Relaxed structures from a DFT study of the gas-phase reaction WF6 + SiH(OSiH3)3 → W(Si(OSiH3)3)F5 + HF; second reactant: a molecular model of a hydride, surface modeled: silica

They can include metastable forms and fragments. Learned potentials proposed many of the starting structures.

A free molecule (5 F, 9 H, 3 O, 4 Si and 1 W atoms, singlet), relaxed in ωB97X-D3(BJ):
22
pbc="F F F"
W 0.439 -1.964 0.47
F 1.782 -1.503 -0.751
F 0.136 -3.264 -0.819
F 1.787 -1.572 1.674
F -1.377 -1.577 0.143
F -0.251 -2.809 1.965
Si -1.262 0.235 -2.408
H -2.708 0.177 -2.091
H -1.029 1.114 -3.577
H -0.74 -1.126 -2.68
O -0.437 0.886 -1.134
Si 0.178 0.575 0.32
O -0.803 0.958 1.537
Si -2.395 0.774 1.956
H -2.745 1.903 2.849
H -3.238 0.806 0.737
H -2.562 -0.513 2.669
O 1.596 1.295 0.523
Si 3.084 1.373 -0.194
H 3.638 2.717 0.093
H 2.943 1.185 -1.659
H 3.963 0.328 0.378
